Hexagonal Al4AsPO3 from first principles

This crystal was built from Al4P2S3 (P-6m2; itself a randomly generated crystal) by replacing 50% of the P by As in an ordered pattern, then replacing S by O.

Method
Our DFT code relaxed the cell in PBE, with our DFT code's soft PAW datasets, plane waves to 420 eV, Gaussian smearing of 0.1 eV. A copy was also relaxed with the machine-learned potential MACE-MPA-0.

Computing times, on virtual CPUs of a shared Intel Xeon (Granite Rapids) server
Method | k-points | One run
PBE (our DFT code) | 5×5×9 | 39 s on 1 CPU
r2SCAN (VASP) | 5×5×9 | not given
MACE-MPA-0 | n/a | under 1 s on 1 CPU
One run is the wall time to compute the 9-atom cell from scratch, at fixed geometry with those k-points, plus any analysis of its bands, orbitals and charges, which differs between methods.

A machine-learned potential finds that this structure, once disturbed, distorts and gains at least 533 meV per atom. The formation energy's elemental references include orthorhombic P.

Structure
The crystal is hexagonal (P-6m2). Its primitive cell in JSON:
{"lattice_angstrom": [[6.7431, 0.0, 0.0], [-3.3716, 5.8397, 0.0], [0.0, 0.0, 3.3277]], "species": ["Al", "Al", "Al", "Al", "As", "P", "O", "O", "O"], "fractional": [[0.8552, 0.1448, 0.5], [0.3333, 0.6667, 0.0], [0.2896, 0.1448, 0.5], [0.8552, 0.7104, 0.5], [0.0, 0.0, 0.0], [0.6667, 0.3333, 0.5], [0.596, 0.798, 0.5], [0.202, 0.404, 0.5], [0.202, 0.798, 0.5]]}

Properties
Formation energy (eV/atom): PBE gives −1.033, MACE-MPA-0 gives −1.147
Volume per atom (Å³): PBE gives 14.56, MACE-MPA-0 gives 14.48

It has no band gap in PBE.

Stability
At 0 K, MACE-MPA-0 finds it unstable, with imaginary vibration at the zone centre (down to 322i cm⁻¹).